Relaxed structures: Pm-3m ScPt(110) on Cmcm Y3Ge4(001)

7 cells of ScPt(110) on 5 of Y3Ge4(001), with [1-11] along [1-10]; the film is strained by +1.7% and −0.3% in the plane and −0.4% along its normal. The learned potential PET-MAD placed the film on the substrate, for up to three pairs of terminations. DFT then relaxed up to 6 Å on each side of the interface, with the rest of the substrate held and the rest of the film rigid, and the same atoms of each slab alone.

The interface (40 Ge, 35 Pt, 35 Sc and 30 Y atoms), relaxed in r2SCAN+rVV10:
140
Lattice="-2.0332 5.3167 0 -18.2987 -5.3167 0 0 0 38.4" pbc="T T F"
Ge -16.264 -0.581 7.179
Ge -12.198 -0.58 7.179
Ge -8.132 -0.581 7.179
Ge -4.065 -0.581 7.179
Ge -2.032 4.736 7.179
Y -16.265 -3.563 8.28
Y -14.232 1.754 8.28
Y -10.165 1.754 8.28
Y -6.099 1.754 8.28
Y -2.033 1.754 8.28
Ge -18.303 -1.264 8.518
Ge -14.237 -1.264 8.518
Ge -10.171 -1.264 8.518
Ge -6.104 -1.264 8.518
Ge -4.071 4.052 8.518
Ge -18.296 -2.95 10.441
Ge -14.229 -2.95 10.441
Ge -10.163 -2.95 10.441
Ge -8.13 2.366 10.441
Ge -4.063 2.366 10.441
Y -16.267 -0.5 10.539
Y -12.2 -0.5 10.539
Y -8.134 -0.5 10.539
Y -4.068 -0.5 10.539
Y -2.034 4.817 10.539
Ge -18.299 -1.276 12.492
Ge -14.232 -1.276 12.492
Ge -10.166 -1.276 12.492
Ge -6.1 -1.276 12.492
Ge -4.066 4.041 12.492
Y -16.266 -3.515 12.667
Y -12.199 -3.515 12.667
Y -10.166 1.802 12.667
Y -6.1 1.802 12.667
Y -2.033 1.802 12.667
Ge -16.266 0 14.04
Ge -12.199 0 14.04
Ge -8.133 0 14.04
Ge -4.066 0 14.04
Ge 0 0 14.04
Y -18.314 -1.81 15.408
Y -14.251 -1.816 15.375
Y -10.156 -1.829 15.378
Y -8.096 3.484 15.424
Ge -14.242 1.276 15.528
Y -4.053 3.497 15.452
Ge -16.295 -4.056 15.561
Ge -2.036 1.234 15.623
Ge -10.163 1.258 15.56
Ge -6.07 1.251 15.639
Ge -16.235 -2.36 17.531
Y -16.262 0.548 17.504
Y -12.225 0.529 17.496
Ge -12.186 -2.362 17.552
Y -8.163 0.483 17.553
Ge -10.161 2.867 17.597
Ge -2.016 2.89 17.574
Y -18.258 -4.797 17.685
Y -4.063 0.464 17.715
Ge -6.106 2.853 17.676
Y -18.227 -1.746 19.5
Ge -14.218 1.321 19.495
Y -10.174 -1.798 19.635
Y -14.221 -1.644 19.588
Ge -10.269 1.157 19.6
Y -4.008 3.355 19.654
Ge -15.947 -4.069 19.812
Ge -6.362 1.042 19.803
Y -8.258 3.379 19.756
Ge -2.037 1.152 20.033
Pt -18.128 -4.903 20.864
Sc -12.128 0.861 21.805
Pt -6.225 2.78 21.818
Sc -8.662 0.343 21.889
Pt -10.199 2.773 21.91
Sc -13.258 -3.686 22.005
Pt -17.554 -0.225 22.126
Sc -5.415 -0.046 22.127
Sc -16.422 -2.739 22.16
Sc -1.354 3.293 22.163
Pt -11.065 -1.712 22.27
Pt -14.171 -0.982 22.325
Pt -3.487 1.792 22.313
Sc -4.286 4.635 22.33
Sc -8.316 2.786 24.076
Sc -17.043 -4.9 24.305
Sc -9.363 -1.864 24.305
Pt -7.255 0.236 24.325
Pt -10.419 0.773 24.251
Pt -13.611 1.448 24.339
Pt -14.796 -3.113 24.388
Pt -18.021 -2.251 24.433
Sc -12.568 -1.158 24.405
Pt -4.148 -0.723 24.429
Sc -15.839 -0.384 24.371
Sc -5.138 2.07 24.408
Sc -1.907 1.288 24.504
Pt -2.868 3.975 24.495
Pt -18.577 -4.45 26.648
Sc -13.204 -3.31 26.648
Sc -16.399 -2.551 26.648
Pt -7.83 -2.171 26.648
Sc -19.594 -1.791 26.648
Pt -11.025 -1.412 26.648
Pt -14.22 -0.652 26.648
Sc -5.652 -0.272 26.648
Pt -17.415 0.107 26.648
Sc -8.847 0.487 26.648
Sc -12.042 1.247 26.648
Pt -3.473 1.626 26.648
Pt -6.668 2.386 26.648
Sc -4.49 4.285 26.648
Sc -16.982 -4.841 28.927
Sc -9.43 -1.803 28.927
Sc -12.625 -1.044 28.927
Sc -15.82 -0.284 28.927
Sc -1.878 1.235 28.927
Sc -5.073 1.994 28.927
Sc -8.268 2.754 28.927
Pt -14.809 -2.944 28.972
Pt -18.004 -2.184 28.972
Pt -4.062 -0.665 28.972
Pt -7.257 0.094 28.972
Pt -10.452 0.854 28.972
Pt -13.647 1.614 28.972
Pt -2.9 3.892 28.972
Pt -18.581 -4.466 31.009
Pt -7.834 -2.188 31.009
Pt -11.029 -1.428 31.009
Pt -14.224 -0.669 31.009
Pt -17.419 0.091 31.009
Pt -3.477 1.61 31.009
Pt -6.672 2.369 31.009
Sc -13.205 -3.324 31.243
Sc -16.4 -2.564 31.243
Sc -19.595 -1.805 31.243
Sc -5.653 -0.286 31.243
Sc -8.848 0.474 31.243
Sc -12.043 1.234 31.243
Sc -4.491 4.272 31.243

The strained slab of Pm-3m ScPt(110) alone (35 Pt and 35 Sc atoms), relaxed in r2SCAN+rVV10:
70
Lattice="-2.0332 5.3167 0 -18.2987 -5.3167 0 0 0 22.4" pbc="T T F"
Sc -13.195 -3.269 6.604
Sc -16.39 -2.51 6.604
Sc -19.585 -1.75 6.604
Sc -5.643 -0.231 6.604
Sc -8.838 0.528 6.604
Sc -12.033 1.288 6.604
Sc -4.481 4.326 6.604
Pt -18.571 -4.411 6.838
Pt -7.824 -2.133 6.838
Pt -11.019 -1.373 6.838
Pt -14.214 -0.614 6.838
Pt -17.409 0.146 6.838
Pt -3.467 1.665 6.838
Pt -6.662 2.425 6.838
Sc -16.973 -4.787 8.921
Pt -14.797 -2.887 8.873
Pt -17.992 -2.128 8.873
Sc -9.421 -1.749 8.921
Sc -12.616 -0.989 8.921
Pt -4.05 -0.609 8.873
Sc -15.811 -0.23 8.921
Pt -7.245 0.151 8.873
Pt -10.44 0.91 8.873
Sc -1.869 1.289 8.921
Pt -13.635 1.67 8.873
Sc -5.064 2.049 8.921
Sc -8.259 2.808 8.921
Pt -2.888 3.948 8.873
Pt -18.568 -4.401 11.2
Sc -13.195 -3.262 11.2
Sc -16.39 -2.502 11.2
Pt -7.821 -2.122 11.2
Sc -19.585 -1.743 11.2
Pt -11.016 -1.363 11.2
Pt -14.211 -0.603 11.2
Sc -5.643 -0.224 11.2
Pt -17.406 0.156 11.2
Sc -8.838 0.536 11.2
Sc -12.033 1.295 11.2
Pt -3.465 1.675 11.2
Pt -6.659 2.435 11.2
Sc -4.481 4.334 11.2
Sc -16.973 -4.793 13.48
Pt -14.8 -2.895 13.525
Pt -17.995 -2.135 13.525
Sc -9.421 -1.755 13.48
Sc -12.616 -0.995 13.48
Pt -4.053 -0.616 13.525
Sc -15.811 -0.236 13.48
Pt -7.248 0.143 13.525
Pt -10.443 0.903 13.525
Sc -1.87 1.284 13.48
Pt -13.638 1.662 13.525
Sc -5.064 2.043 13.48
Sc -8.259 2.802 13.48
Pt -2.891 3.941 13.525
Pt -18.572 -4.418 15.562
Pt -7.825 -2.139 15.562
Pt -11.02 -1.38 15.562
Pt -14.215 -0.62 15.562
Pt -17.41 0.139 15.562
Pt -3.468 1.658 15.562
Pt -6.663 2.418 15.562
Sc -13.196 -3.275 15.796
Sc -16.391 -2.515 15.796
Sc -19.586 -1.756 15.796
Sc -5.644 -0.237 15.796
Sc -8.839 0.523 15.796
Sc -12.034 1.282 15.796
Sc -4.482 4.32 15.796

The interface (40 Ge, 35 Pt, 35 Sc and 30 Y atoms), relaxed in r2SCAN+rVV10:
140
Lattice="-2.0332 5.3167 0 -18.2987 -5.3167 0 0 0 38.4" pbc="T T F"
Ge -18.298 -2.832 7.316
Ge -14.231 -2.832 7.316
Ge -10.165 -2.832 7.316
Ge -8.132 2.484 7.316
Ge -4.065 2.484 7.316
Y -16.265 -0.603 7.382
Y -12.199 -0.603 7.382
Y -8.133 -0.603 7.382
Y -4.066 -0.603 7.382
Y -2.033 4.714 7.382
Ge -18.3 -1.331 9.37
Ge -14.234 -1.331 9.37
Ge -10.168 -1.331 9.37
Ge -6.101 -1.331 9.37
Ge -4.068 3.986 9.37
Y -16.265 -3.574 9.538
Y -14.232 1.742 9.538
Y -10.165 1.742 9.538
Y -6.099 1.742 9.538
Y -2.033 1.742 9.538
Ge -16.266 -0.043 10.89
Ge -12.199 -0.043 10.89
Ge -8.133 -0.043 10.89
Ge -4.066 -0.043 10.89
Ge -2.033 5.273 10.89
Y -18.299 -1.802 12.302
Y -14.232 -1.802 12.302
Y -10.166 -1.802 12.302
Y -8.133 3.515 12.302
Y -4.066 3.515 12.302
Ge -16.266 -4.041 12.476
Ge -14.232 1.276 12.476
Ge -10.166 1.276 12.476
Ge -6.1 1.276 12.476
Ge -2.033 1.276 12.476
Y -18.299 -4.832 14.48
Ge -16.266 -2.416 14.48
Ge -12.199 -2.416 14.48
Y -16.266 0.484 14.48
Y -12.199 0.484 14.48
Y -8.133 0.484 14.48
Y -4.066 0.484 14.48
Ge -10.166 2.901 14.48
Ge -6.1 2.901 14.48
Ge -2.033 2.901 14.48
Ge -10.169 1.257 16.41
Ge -6.111 1.283 16.404
Ge -2.006 1.3 16.426
Ge -16.375 -3.982 16.512
Ge -14.165 1.245 16.454
Y -10.14 -1.862 16.645
Y -8.143 3.506 16.651
Y -4.092 3.553 16.658
Y -14.226 -1.819 16.76
Y -18.334 -1.721 16.778
Ge -16.287 0.338 17.595
Ge -4.1 -0.288 18.247
Ge -12.071 -0.622 18.521
Ge -8.128 -0.568 18.471
Ge -2.161 5.008 18.574
Y -6.149 1.601 19.248
Y -2.145 1.789 19.21
Y -14.126 1.432 19.438
Y -10.091 1.435 19.368
Y -16.216 -3.555 19.452
Ge -10.094 -1.793 19.638
Ge -13.982 -1.603 19.808
Ge -6.113 -1.451 19.774
Ge -4.254 3.882 19.771
Ge -18.423 -1.337 19.953
Sc -11.78 -0.769 21.706
Sc -0.647 0.332 21.687
Pt -13.96 -3.306 21.824
Sc -8.441 -1.409 21.81
Sc -4.014 1.855 21.949
Pt -12.509 2.011 21.912
Pt -1.533 3.006 21.902
Pt -6.131 0.142 21.964
Pt -16.935 -2.589 22.136
Pt -3.135 -0.81 22.059
Sc -14.951 -0.524 22.061
Sc -7.355 2.672 22.117
Sc -17.918 0.125 22.235
Pt -9.631 1.096 22.201
Sc -12.201 -3.341 24.048
Pt -2.389 1.293 24.136
Pt -17.715 -4.87 24.232
Pt -10.105 -1.326 24.187
Pt -13.251 -0.806 24.234
Sc -11.193 1.262 24.246
Pt -5.615 2.141 24.224
Sc -3.495 3.971 24.231
Sc -15.393 -2.721 24.297
Sc -18.601 -2.166 24.271
Sc -4.665 -0.439 24.3
Sc -7.905 0.451 24.266
Pt -8.998 3.198 24.255
Pt -16.278 0.089 24.378
Pt -13.827 -3.107 26.532
Pt -17.022 -2.347 26.532
Sc -8.453 -1.967 26.532
Sc -11.648 -1.208 26.532
Pt -3.08 -0.828 26.532
Sc -14.843 -0.448 26.532
Pt -6.275 -0.069 26.532
Sc -18.038 0.311 26.532
Pt -9.47 0.691 26.532
Sc -0.902 1.071 26.532
Pt -12.665 1.451 26.532
Sc -4.097 1.83 26.532
Sc -7.292 2.59 26.532
Pt -1.918 3.729 26.532
Sc -12.232 -3.498 28.812
Sc -15.427 -2.739 28.812
Sc -18.622 -1.979 28.812
Sc -4.68 -0.46 28.812
Sc -7.875 0.299 28.812
Sc -11.07 1.059 28.812
Sc -3.518 4.097 28.812
Pt -17.61 -4.639 28.857
Pt -10.058 -1.601 28.857
Pt -13.253 -0.841 28.857
Pt -16.448 -0.082 28.857
Pt -2.506 1.438 28.857
Pt -5.702 2.197 28.857
Pt -8.896 2.957 28.857
Pt -13.83 -3.123 30.894
Pt -17.025 -2.364 30.894
Pt -3.083 -0.845 30.894
Pt -6.279 -0.085 30.894
Pt -9.473 0.674 30.894
Pt -12.668 1.434 30.894
Pt -1.922 3.712 30.894
Sc -8.455 -1.981 31.128
Sc -11.65 -1.221 31.128
Sc -14.845 -0.461 31.128
Sc -18.04 0.298 31.128
Sc -0.903 1.058 31.128
Sc -4.098 1.817 31.128
Sc -7.293 2.577 31.128

The interface (40 Ge, 35 Pt, 35 Sc and 30 Y atoms), relaxed in r2SCAN+rVV10:
140
Lattice="-2.0332 5.3167 0 -18.2987 -5.3167 0 0 0 38.4" pbc="T T F"
Y -16.264 -3.504 7.484
Y -12.197 -3.504 7.484
Ge -18.302 -1.364 7.49
Ge -14.235 -1.364 7.49
Ge -10.169 -1.364 7.49
Ge -6.103 -1.364 7.49
Y -10.164 1.813 7.484
Y -6.098 1.813 7.484
Y -2.031 1.813 7.484
Ge -4.069 3.953 7.49
Ge -18.297 -2.96 9.515
Ge -14.23 -2.96 9.515
Y -16.265 -0.568 9.544
Y -12.199 -0.568 9.544
Y -8.133 -0.568 9.544
Y -4.066 -0.568 9.544
Ge -12.197 2.357 9.515
Ge -8.131 2.357 9.515
Ge -4.064 2.357 9.515
Y -2.033 4.748 9.544
Ge -18.299 -1.295 11.573
Ge -14.233 -1.295 11.573
Ge -10.167 -1.295 11.573
Ge -6.1 -1.295 11.573
Ge -4.067 4.021 11.573
Y -16.265 -3.54 11.721
Y -12.199 -3.54 11.721
Y -10.165 1.777 11.721
Y -6.099 1.777 11.721
Y -2.033 1.777 11.721
Ge -16.266 0 13.104
Ge -12.199 0 13.104
Ge -8.133 0 13.104
Ge -4.066 0 13.104
Ge 0 0 13.104
Y -18.299 -1.802 14.477
Y -14.232 -1.802 14.477
Y -10.166 -1.802 14.477
Y -8.133 3.515 14.477
Y -4.066 3.515 14.477
Ge -16.266 -4.041 14.652
Ge -14.232 1.276 14.652
Ge -10.166 1.276 14.652
Ge -6.1 1.276 14.652
Ge -2.033 1.276 14.652
Y -18.275 -4.901 16.561
Ge -16.258 -2.391 16.635
Ge -12.242 -2.377 16.607
Y -16.26 0.486 16.603
Y -12.202 0.513 16.632
Ge -10.194 2.928 16.65
Y -8.133 0.521 16.667
Y -4.078 0.487 16.662
Ge -6.066 2.9 16.684
Ge -2.011 2.859 16.652
Ge -16.268 -4.112 18.58
Ge -1.939 1.227 18.588
Y -10.186 -1.75 18.668
Ge -14.214 1.417 18.69
Y -14.253 -1.772 18.806
Y -6.104 -1.684 18.766
Ge -10.041 1.361 18.792
Ge -6.246 1.329 18.858
Y -18.215 -1.935 18.998
Y -4.065 3.41 19.003
Ge -20.294 -0.017 19.625
Ge -12.11 0.209 19.788
Ge -4.019 0.276 19.766
Ge -16.286 0.372 19.772
Ge -8.211 -0.378 20.337
Sc -12.1 -2.262 21.529
Sc -1.587 1.192 21.532
Sc -10.79 2.333 21.596
Pt -6.176 -0.567 21.683
Pt -10.202 -0.429 21.737
Sc -18.626 0.364 21.71
Sc -7.536 2.102 21.716
Pt -2.534 3.794 21.732
Pt -5.411 4.176 21.822
Pt -14.343 -3.508 21.934
Sc -15.369 -0.941 21.939
Pt -17.766 -2.361 21.956
Pt -13.027 0.549 22.032
Sc -4.56 1.625 22.111
Sc -8.28 -0.501 23.768
Pt -9.341 2.175 23.939
Pt -10.461 -2.355 23.954
Pt -13.587 -1.513 24.034
Pt -18.127 -4.838 24.05
Sc -15.968 -3.013 24.127
Sc -19.193 -2.188 24.059
Sc -5.069 -1.07 24.081
Pt -17.051 -0.303 24.067
Sc -11.444 0.371 24.12
Sc -14.707 1.243 24.129
Pt -2.855 1.214 24.145
Pt -6.418 1.386 24.094
Sc -3.961 3.88 24.057
Pt -14.297 -3.533 26.355
Pt -17.492 -2.774 26.355
Sc -8.923 -2.394 26.355
Sc -12.118 -1.634 26.355
Sc -15.313 -0.875 26.355
Pt -6.745 -0.495 26.355
Sc -18.508 -0.115 26.355
Pt -9.94 0.264 26.355
Sc -1.371 0.644 26.355
Pt -13.135 1.024 26.355
Sc -4.566 1.404 26.355
Sc -7.761 2.163 26.355
Pt -2.388 3.303 26.355
Pt -5.583 4.062 26.355
Sc -15.897 -3.166 28.634
Sc -19.092 -2.406 28.634
Sc -5.15 -0.887 28.634
Sc -8.345 -0.127 28.634
Sc -11.54 0.632 28.634
Sc -14.735 1.392 28.634
Sc -3.988 3.67 28.634
Pt -18.08 -5.065 28.68
Pt -10.528 -2.027 28.68
Pt -13.723 -1.268 28.68
Pt -16.918 -0.508 28.68
Pt -2.976 1.011 28.68
Pt -6.171 1.77 28.68
Pt -9.366 2.53 28.68
Pt -14.3 -3.55 30.717
Pt -17.495 -2.79 30.717
Pt -6.748 -0.512 30.717
Pt -9.943 0.248 30.717
Pt -13.138 1.007 30.717
Pt -2.392 3.286 30.717
Pt -5.587 4.045 30.717
Sc -8.925 -2.407 30.951
Sc -12.12 -1.648 30.951
Sc -15.314 -0.888 30.951
Sc -18.51 -0.129 30.951
Sc -1.373 0.631 30.951
Sc -4.568 1.39 30.951
Sc -7.763 2.15 30.951
